Relaxed surfaces of Mg3SSe2 (P-3m1)

Miller indices refer to the conventional cell with roughly a = 3.8 Å, c = 9.3 Å. A slab's termination, or an adsorbate's site, needn't be the most stable one. Unless it was free, the lattice is the bulk crystal's, which may come from another functional.

A (01-12) slab (15 Mg, 5 S and 10 Se atoms), relaxed in r2SCAN+rVV10:
30
Lattice="3.7951 0 0 0 11.3883 0 0 0 25.1441" pbc="T T F"
Se 1.898 5.727 7.029
Se 1.898 1.848 7.073
S 1.898 9.518 7.242
Mg 0 3.784 7.288
Mg 0 7.678 7.324
Mg 0 11.327 7.395
Mg 1.898 1.834 9.846
Mg 1.898 5.687 9.789
Mg 1.898 9.561 9.841
S 0 0.019 9.922
Se 0 3.763 9.904
Se 0 7.606 9.909
Mg 0 0.079 12.533
S 1.898 1.897 12.572
Mg 0 3.715 12.611
Se 1.898 5.654 12.581
Mg 0 7.591 12.572
Se 1.898 9.529 12.563
Se 0 0.031 15.24
S 0 3.775 15.222
Se 0 7.577 15.235
Mg 1.898 1.96 15.299
Mg 1.898 5.621 15.303
Mg 1.898 9.495 15.355
Mg 0 3.856 17.75
Mg 0 7.504 17.82
Mg 0 0.01 17.857
S 1.898 5.664 17.903
Se 1.898 1.946 18.071
Se 1.898 9.455 18.115

A (01-13) slab (30 Mg, 10 S and 20 Se atoms), relaxed in r2SCAN+rVV10:
60
Lattice="7.5903 0 0 -1.8976 13.5538 0 0 0 25.5955" pbc="T T F"
S 5.69 13.164 6.974
Mg -0.277 11.499 7.622
Mg 4.07 11.499 7.627
Se 5.692 9.482 7.75
Se 1.896 9.957 7.664
Mg 0.033 7.842 8.417
Mg 3.762 7.842 8.416
Se 1.897 6.009 8.52
Se 5.695 5.937 8.576
Mg -0.002 0.6 9.249
Mg -0.017 4.184 9.275
Mg 3.813 4.186 9.269
S 1.914 2.453 9.445
S 5.676 2.407 9.463
Mg 3.792 0.739 9.971
Se 0.018 12.317 10.082
Se 3.779 12.3 10.09
Mg 5.693 10.298 10.436
Mg 1.895 10.405 10.444
Se 0.018 8.469 10.932
Se 3.776 8.467 10.934
Mg 1.907 6.537 11.268
Mg 5.683 6.544 11.261
S 0.005 4.803 11.722
S 3.79 4.784 11.735
Mg 1.848 2.942 11.978
Mg 5.744 2.931 11.981
Se 0.003 1.064 12.465
Se 3.792 1.1 12.529
Mg 0 12.754 12.798
Mg 3.795 12.754 12.798
Se 1.894 10.891 13.13
Se 5.696 10.855 13.066
Mg 0.049 9.013 13.618
Mg 3.744 9.024 13.614
S 1.893 7.152 13.873
S 5.698 7.171 13.861
Mg -0.009 5.418 14.327
Mg 3.805 5.411 14.334
Se 1.879 3.486 14.664
Se 5.712 3.488 14.661
Mg 0.003 1.55 15.152
Mg 3.795 1.657 15.159
Se -0.018 13.192 15.514
Se 3.811 13.209 15.505
Mg 5.696 11.216 15.625
S 3.812 9.548 16.132
S -0.016 9.502 16.151
Mg 1.915 7.771 16.321
Mg 5.674 7.769 16.327
Mg 1.899 11.355 16.346
Se 3.793 6.018 17.02
Se 0 5.946 17.075
Mg 1.865 4.113 17.178
Mg 5.726 4.113 17.18
Se 3.796 2.473 17.846
Se 0.001 1.998 17.931
Mg 2.175 0.456 17.973
Mg 5.418 0.456 17.969
S 1.9 12.345 18.621
